Relaxed structures from a DFT study of B at the (20-21)[1-210] symmetric tilt grain boundary in hcp Ru

They can include metastable forms and reference structures, such as a clean host or a free molecule. Learned potentials proposed many of the starting structures, and made any amorphous part.

A slab (BRu132), relaxed in r2SCAN with the first 18 atoms held:
133
Lattice="8.1123 0 0 -4.0562 8.8405 0 0 0 36.81" pbc="T T F"
Ru -2.703 6.355 17.641
Ru 0.001 6.355 17.641
Ru 2.705 6.355 17.641
Ru -1.351 4.115 17.792
Ru 1.353 4.115 17.792
Ru 4.057 4.115 17.792
Ru 1.353 1.653 18.969
Ru 4.057 1.653 18.969
Ru 6.761 1.653 18.969
Ru -1.351 8.226 18.97
Ru 1.353 8.226 18.97
Ru 4.057 8.226 18.97
Ru -1.351 4.113 20.148
Ru 1.353 4.113 20.148
Ru 4.057 4.113 20.148
Ru -2.703 6.352 20.296
Ru 0.001 6.352 20.296
Ru 2.705 6.352 20.296
B 4.058 5.786 6.432
Ru 0.002 0.619 6.488
Ru 2.722 0.645 6.488
Ru 5.394 0.644 6.489
Ru -2.625 7.26 6.647
Ru 2.624 7.257 6.648
Ru -0.001 7.252 6.701
Ru 2.681 4.659 7.538
Ru 5.436 4.66 7.537
Ru 0.003 4.708 7.582
Ru 1.345 2.477 7.729
Ru 4.058 2.467 7.737
Ru 6.772 2.478 7.728
Ru -2.704 8.832 8.647
Ru 0.001 8.834 8.646
Ru 2.706 8.832 8.646
Ru -1.352 6.584 8.828
Ru 1.352 6.585 8.828
Ru 4.057 6.587 8.816
Ru -1.335 4.135 9.79
Ru 1.337 4.135 9.789
Ru 4.057 4.133 9.755
Ru 0.001 1.854 9.95
Ru 2.701 1.863 9.956
Ru 5.414 1.864 9.955
Ru -1.35 8.225 10.921
Ru 1.353 8.225 10.921
Ru 4.057 8.217 10.914
Ru -2.707 5.957 11.095
Ru 0 5.968 11.111
Ru 2.707 5.958 11.095
Ru 0.001 3.491 12.046
Ru 2.71 3.49 12.05
Ru 5.406 3.49 12.051
Ru 1.35 1.23 12.229
Ru 4.055 1.234 12.228
Ru 6.76 1.23 12.229
Ru -2.703 7.61 13.173
Ru 0.001 7.612 13.174
Ru 2.706 7.61 13.173
Ru -1.353 5.351 13.357
Ru 1.35 5.351 13.357
Ru 4.055 5.352 13.355
Ru 1.353 2.864 14.301
Ru 4.057 2.866 14.299
Ru 6.762 2.863 14.3
Ru 0 0.614 14.487
Ru 2.704 0.614 14.487
Ru 5.409 0.614 14.487
Ru -1.353 6.996 15.45
Ru 1.353 6.996 15.449
Ru 4.056 6.996 15.449
Ru 0.001 4.714 15.582
Ru 2.704 4.714 15.583
Ru 5.409 4.714 15.583
Ru 2.705 2.249 16.599
Ru 5.409 2.249 16.599
Ru 0 2.251 16.597
Ru 1.351 0.006 16.762
Ru 4.055 0.006 16.762
Ru 6.759 0.007 16.762
Ru 1.351 0.004 21.171
Ru 4.055 0.005 21.171
Ru 6.759 0.005 21.171
Ru 0 2.249 21.342
Ru 2.704 2.249 21.343
Ru 5.408 2.249 21.343
Ru 0.001 4.718 22.356
Ru 2.705 4.718 22.356
Ru 5.409 4.718 22.356
Ru -1.352 6.997 22.492
Ru 1.352 6.997 22.492
Ru 4.056 6.998 22.491
Ru -0.001 0.612 23.451
Ru 2.704 0.612 23.451
Ru 5.408 0.612 23.451
Ru 1.353 2.864 23.625
Ru 4.057 2.864 23.625
Ru 6.761 2.864 23.625
Ru -1.353 5.35 24.586
Ru 1.351 5.35 24.587
Ru 4.055 5.35 24.586
Ru -2.703 7.605 24.767
Ru 0.001 7.605 24.767
Ru 2.705 7.605 24.767
Ru 1.351 1.23 25.695
Ru 4.056 1.23 25.695
Ru 6.76 1.23 25.695
Ru 0 3.495 25.88
Ru 2.704 3.495 25.88
Ru 5.409 3.495 25.88
Ru -2.704 5.972 26.866
Ru 0 5.972 26.866
Ru 2.704 5.972 26.866
Ru -1.351 8.244 27.045
Ru 1.353 8.244 27.045
Ru 4.057 8.244 27.045
Ru -0.001 1.856 27.967
Ru 2.703 1.856 27.967
Ru 5.407 1.856 27.967
Ru -1.352 4.096 28.168
Ru 1.352 4.096 28.168
Ru 4.056 4.096 28.168
Ru -1.348 6.604 29.09
Ru 1.356 6.603 29.09
Ru 4.06 6.603 29.09
Ru -2.702 8.825 29.238
Ru 0.002 8.825 29.238
Ru 2.706 8.825 29.238
Ru 1.35 2.49 30.112
Ru 4.054 2.49 30.112
Ru 6.758 2.49 30.112
Ru 0 4.704 30.304
Ru 2.705 4.704 30.304
Ru 5.409 4.704 30.304

A slab (BRu132), relaxed in r2SCAN with the first 18 atoms held:
133
Lattice="8.1123 0 0 -4.0562 8.8405 0 0 0 36.81" pbc="T T F"
Ru -2.703 6.355 17.641
Ru 0.001 6.355 17.641
Ru 2.705 6.355 17.641
Ru -1.351 4.115 17.792
Ru 1.353 4.115 17.792
Ru 4.057 4.115 17.792
Ru 1.353 1.653 18.969
Ru 4.057 1.653 18.969
Ru 6.761 1.653 18.969
Ru -1.351 8.226 18.97
Ru 1.353 8.226 18.97
Ru 4.057 8.226 18.97
Ru -1.351 4.113 20.148
Ru 1.353 4.113 20.148
Ru 4.057 4.113 20.148
Ru -2.703 6.352 20.296
Ru 0.001 6.352 20.296
Ru 2.705 6.352 20.296
B 0.001 2.868 6.327
Ru 2.73 0.561 6.476
Ru 5.384 0.561 6.476
Ru 0.002 0.689 6.477
Ru -2.722 7.241 6.684
Ru -0.002 7.215 6.701
Ru 2.719 7.241 6.686
Ru 0.003 4.67 7.493
Ru 2.734 4.736 7.563
Ru 5.381 4.737 7.564
Ru 1.462 2.479 7.723
Ru 4.058 2.494 7.726
Ru 6.654 2.48 7.723
Ru -2.708 8.834 8.632
Ru 0 8.808 8.645
Ru 2.708 8.835 8.633
Ru -1.357 6.578 8.826
Ru 1.355 6.578 8.827
Ru 4.054 6.584 8.832
Ru -1.354 4.135 9.755
Ru 1.355 4.134 9.754
Ru 4.056 4.14 9.77
Ru 0 1.867 9.956
Ru 2.711 1.855 9.976
Ru 5.402 1.855 9.976
Ru -1.356 8.221 10.924
Ru 1.357 8.222 10.924
Ru 4.057 8.227 10.919
Ru -2.703 5.959 11.105
Ru 0.001 5.966 11.096
Ru 2.702 5.959 11.104
Ru 0.001 3.492 12.043
Ru 2.701 3.491 12.051
Ru 5.414 3.491 12.051
Ru 1.349 1.235 12.228
Ru 4.055 1.232 12.228
Ru 6.76 1.235 12.228
Ru -2.704 7.614 13.176
Ru 0.001 7.615 13.173
Ru 2.706 7.613 13.176
Ru -1.353 5.353 13.354
Ru 1.349 5.353 13.355
Ru 4.054 5.351 13.355
Ru 1.353 2.866 14.298
Ru 4.057 2.865 14.298
Ru 6.762 2.866 14.298
Ru 0 0.617 14.491
Ru 2.704 0.616 14.489
Ru 5.408 0.616 14.489
Ru -1.352 6.996 15.449
Ru 1.352 6.997 15.448
Ru 4.056 6.998 15.45
Ru 0.001 4.714 15.584
Ru 2.705 4.715 15.582
Ru 5.409 4.715 15.582
Ru 0 2.251 16.601
Ru 2.704 2.251 16.599
Ru 5.409 2.251 16.598
Ru 1.35 0.007 16.763
Ru 4.055 0.008 16.761
Ru 6.759 0.007 16.763
Ru 1.351 0.005 21.171
Ru 4.055 0.004 21.171
Ru 6.759 0.005 21.171
Ru 0 2.249 21.343
Ru 2.704 2.249 21.343
Ru 5.408 2.249 21.343
Ru 0.001 4.718 22.356
Ru 2.705 4.718 22.356
Ru 5.409 4.718 22.356
Ru -1.352 6.997 22.492
Ru 1.352 6.997 22.492
Ru 4.056 6.998 22.492
Ru -0.001 0.612 23.452
Ru 2.704 0.612 23.452
Ru 5.408 0.612 23.452
Ru 1.353 2.864 23.626
Ru 4.057 2.864 23.626
Ru 6.761 2.864 23.626
Ru -1.353 5.35 24.587
Ru 1.351 5.35 24.587
Ru 4.055 5.35 24.587
Ru -2.703 7.605 24.768
Ru 0.001 7.605 24.768
Ru 2.705 7.605 24.768
Ru 1.352 1.231 25.696
Ru 4.056 1.231 25.696
Ru 6.76 1.231 25.696
Ru 0 3.495 25.88
Ru 2.704 3.495 25.88
Ru 5.409 3.495 25.88
Ru -2.704 5.972 26.867
Ru 0 5.972 26.867
Ru 2.704 5.972 26.867
Ru -1.351 8.244 27.046
Ru 1.353 8.244 27.046
Ru 4.057 8.244 27.046
Ru -0.001 1.856 27.968
Ru 2.703 1.856 27.968
Ru 5.407 1.856 27.968
Ru -1.352 4.096 28.169
Ru 1.352 4.096 28.169
Ru 4.056 4.096 28.169
Ru -1.348 6.604 29.091
Ru 1.356 6.604 29.091
Ru 4.06 6.604 29.091
Ru -2.702 8.826 29.239
Ru 0.003 8.826 29.239
Ru 2.707 8.826 29.238
Ru 1.351 2.49 30.113
Ru 4.054 2.49 30.113
Ru 6.759 2.49 30.113
Ru 0 4.704 30.305
Ru 2.704 4.704 30.305
Ru 5.409 4.704 30.305
